Relaxed surfaces of SrLa2O4 (Cmcm)

Miller indices refer to the conventional cell with roughly a = 3.5 Å, b = 11.8 Å, c = 11.6 Å. A slab's termination, or an adsorbate's site, needn't be the most stable one. Unless it was free, the lattice is the bulk crystal's, which may come from another functional.

A (130) slab (12 La, 24 O and 6 Sr atoms), relaxed in RPBE:
42
Lattice="8.1014 0 0 0 11.7339 0 0 0 23.189" pbc="T T F"
O 4.649 8.8 7.954
Sr 2.148 8.8 8.342
La 5.63 6.8 8.64
O 8.008 7.141 8.634
O 8.008 10.46 8.634
La 5.63 10.801 8.64
O 3.072 6.058 9.075
O 3.072 11.542 9.075
La 0.899 0.725 9.202
La 0.899 5.142 9.202
O 6.374 1.216 9.421
O 6.374 4.65 9.421
O 1.884 2.933 9.672
Sr 4.407 2.933 9.69
O 2.236 8.8 10.731
Sr 7.84 8.8 10.839
O 5.618 7.201 10.992
O 5.618 10.4 10.992
La 3.25 6.755 11.379
La 3.25 10.846 11.379
O 0.835 0 11.595
O 0.835 5.867 11.595
La 6.521 0.888 11.81
La 6.521 4.979 11.81
O 4.153 1.334 12.197
O 4.153 4.533 12.197
Sr 1.931 2.933 12.35
O 7.535 2.933 12.458
Sr 5.364 8.8 13.499
O 7.887 8.8 13.517
O 3.397 7.083 13.768
O 3.397 10.517 13.768
La 0.771 6.592 13.987
La 0.771 11.009 13.987
O 6.699 0.192 14.114
O 6.699 5.675 14.114
La 4.141 0.933 14.55
La 4.141 4.934 14.55
O 1.764 1.274 14.555
O 1.764 4.593 14.555
Sr 7.624 2.933 14.847
O 5.122 2.933 15.235

A (130) slab with C added as an adsorbate (1 C, 12 La, 24 O and 6 Sr atoms, net moment 2 μB), relaxed in RPBE with the first 24 atoms held:
43
Lattice="8.1014 0 0 0 11.7339 0 0 0 23.189" pbc="T T F"
O 4.649 8.8 6.704
Sr 2.148 8.8 7.092
La 5.63 6.8 7.39
O 8.008 7.141 7.384
O 8.008 10.46 7.384
La 5.63 10.801 7.39
O 3.072 6.058 7.825
O 3.072 11.542 7.825
La 0.899 0.725 7.952
La 0.899 5.142 7.952
O 6.374 1.216 8.171
O 6.374 4.65 8.171
O 1.884 2.933 8.422
Sr 4.407 2.933 8.44
O 2.236 8.8 9.481
Sr 7.84 8.8 9.589
O 5.618 7.201 9.742
O 5.618 10.4 9.742
La 3.25 6.755 10.129
La 3.25 10.846 10.129
O 0.835 0 10.345
O 0.835 5.867 10.345
La 6.521 0.888 10.56
La 6.521 4.979 10.56
O 4.154 1.334 10.928
O 4.164 4.556 10.966
Sr 1.924 2.907 11.058
O 7.521 2.943 11.254
Sr 5.416 8.559 12.252
O 7.901 8.835 12.254
O 3.155 7.057 12.501
O 3.342 10.542 12.524
O 6.365 6.133 12.744
La 0.826 11.01 12.737
La 0.738 6.764 12.765
O 6.781 0.31 12.915
O 1.65 4.329 13.21
La 4.132 0.953 13.29
O 1.791 1.278 13.295
La 4.265 5.026 13.356
Sr 7.613 2.642 13.689
O 5.135 2.98 13.91
C 1.555 4.843 14.429

A (130) slab with C added as an adsorbate (1 C, 12 La, 24 O and 6 Sr atoms, net moment 2 μB), relaxed in RPBE with the first 24 atoms held:
43
Lattice="8.1014 0 0 0 11.7339 0 0 0 23.189" pbc="T T F"
O 4.649 8.8 6.704
Sr 2.148 8.8 7.092
La 5.63 6.8 7.39
O 8.008 7.141 7.384
O 8.008 10.46 7.384
La 5.63 10.801 7.39
O 3.072 6.058 7.825
O 3.072 11.542 7.825
La 0.899 0.725 7.952
La 0.899 5.142 7.952
O 6.374 1.216 8.171
O 6.374 4.65 8.171
O 1.884 2.933 8.422
Sr 4.407 2.933 8.44
O 2.236 8.8 9.481
Sr 7.84 8.8 9.589
O 5.618 7.201 9.742
O 5.618 10.4 9.742
La 3.25 6.755 10.129
La 3.25 10.846 10.129
O 0.835 0 10.345
O 0.835 5.867 10.345
La 6.521 0.888 10.56
La 6.521 4.979 10.56
O 4.151 1.394 10.932
O 4.177 4.632 11
Sr 1.922 3.019 11.094
O 7.516 2.92 11.248
O 7.944 8.784 12.262
Sr 5.518 9.257 12.438
O 3.244 10.632 12.492
O 3.425 7.391 12.571
La 0.716 6.598 12.85
La 0.804 10.995 12.75
O 6.473 11.583 12.77
O 6.778 5.5 12.972
O 1.84 4.599 13.211
La 4.064 0.989 13.285
O 1.683 1.309 13.337
La 4.214 4.905 13.438
Sr 7.683 3.105 13.639
C 3.354 7.486 13.886
O 5.134 2.929 14.046

A (130) slab with C added as an adsorbate (1 C, 12 La, 24 O and 6 Sr atoms), relaxed in RPBE with the first 24 atoms held:
43
Lattice="8.1014 0 0 0 11.7339 0 0 0 23.189" pbc="T T F"
O 4.649 8.8 6.704
Sr 2.148 8.8 7.092
La 5.63 6.8 7.39
O 8.008 7.141 7.384
O 8.008 10.46 7.384
La 5.63 10.801 7.39
O 3.072 6.058 7.825
O 3.072 11.542 7.825
La 0.899 0.725 7.952
La 0.899 5.142 7.952
O 6.374 1.216 8.171
O 6.374 4.65 8.171
O 1.884 2.933 8.422
Sr 4.407 2.933 8.44
O 2.236 8.8 9.481
Sr 7.84 8.8 9.589
O 5.618 7.201 9.742
O 5.618 10.4 9.742
La 3.25 6.755 10.129
La 3.25 10.846 10.129
O 0.835 0 10.345
O 0.835 5.867 10.345
La 6.521 0.888 10.56
La 6.521 4.979 10.56
O 4.163 1.338 10.94
O 4.157 4.562 10.948
Sr 1.917 3.034 11.099
O 7.507 2.967 11.256
O 7.901 8.845 12.2
Sr 5.311 8.813 12.476
O 3.415 10.528 12.547
O 3.291 7.123 12.551
La 0.787 10.992 12.718
La 0.89 6.739 12.8
O 6.771 0.278 12.906
O 6.535 5.836 12.911
La 4.117 0.978 13.292
O 1.762 1.295 13.311
O 1.717 4.63 13.305
La 4.053 4.951 13.407
Sr 7.657 2.712 13.654
O 5.122 2.961 13.947
C 6.497 6.438 14.067

A (130) slab with C added as an adsorbate (1 C, 12 La, 24 O and 6 Sr atoms, net moment 2 μB), relaxed in RPBE with the first 24 atoms held:
43
Lattice="8.1014 0 0 0 11.7339 0 0 0 23.189" pbc="T T F"
O 4.649 8.8 6.704
Sr 2.148 8.8 7.092
La 5.63 6.8 7.39
O 8.008 7.141 7.384
O 8.008 10.46 7.384
La 5.63 10.801 7.39
O 3.072 6.058 7.825
O 3.072 11.542 7.825
La 0.899 0.725 7.952
La 0.899 5.142 7.952
O 6.374 1.216 8.171
O 6.374 4.65 8.171
O 1.884 2.933 8.422
Sr 4.407 2.933 8.44
O 2.236 8.8 9.481
Sr 7.84 8.8 9.589
O 5.618 7.201 9.742
O 5.618 10.4 9.742
La 3.25 6.755 10.129
La 3.25 10.846 10.129
O 0.835 0 10.345
O 0.835 5.867 10.345
La 6.521 0.888 10.56
La 6.521 4.979 10.56
O 4.164 1.329 10.943
O 4.156 4.555 10.969
Sr 1.908 2.98 11.096
O 7.507 2.972 11.256
O 7.936 8.844 12.189
O 3.199 7.088 12.545
Sr 5.358 8.714 12.494
O 3.385 10.519 12.55
La 0.798 10.992 12.725
O 6.42 5.993 12.847
La 0.884 6.737 12.791
O 6.77 0.292 12.91
La 4.131 0.936 13.295
O 1.775 1.302 13.297
O 1.669 4.612 13.31
La 4.001 4.898 13.399
Sr 7.648 2.722 13.659
O 5.104 2.954 13.935
C 6.357 6.534 14.064

A (130) slab (12 La, 24 O and 6 Sr atoms), relaxed in RPBE with the first 24 atoms held:
42
Lattice="8.1014 0 0 0 11.7339 0 0 0 23.189" pbc="T T F"
O 4.649 8.8 6.704
Sr 2.148 8.8 7.092
La 5.63 6.8 7.39
O 8.008 7.141 7.384
O 8.008 10.46 7.384
La 5.63 10.801 7.39
O 3.072 6.058 7.825
O 3.072 11.542 7.825
La 0.899 0.725 7.952
La 0.899 5.142 7.952
O 6.374 1.216 8.171
O 6.374 4.65 8.171
O 1.884 2.933 8.422
Sr 4.407 2.933 8.44
O 2.236 8.8 9.481
Sr 7.84 8.8 9.589
O 5.618 7.201 9.742
O 5.618 10.4 9.742
La 3.25 6.755 10.129
La 3.25 10.846 10.129
O 0.835 0 10.345
O 0.835 5.867 10.345
La 6.521 0.888 10.56
La 6.521 4.979 10.56
O 4.141 1.339 10.936
O 4.161 4.534 10.952
Sr 1.913 2.919 11.102
O 7.523 2.915 11.24
O 7.93 8.792 12.247
Sr 5.477 9.137 12.262
O 3.297 7.047 12.53
O 3.236 10.55 12.517
La 0.821 6.619 12.728
La 0.779 11.002 12.731
O 6.433 11.543 12.744
O 6.788 5.536 12.908
La 4.109 0.947 13.289
O 1.698 1.281 13.304
O 1.786 4.576 13.328
La 4.129 4.939 13.298
Sr 7.646 3.187 13.631
O 5.121 2.911 13.977
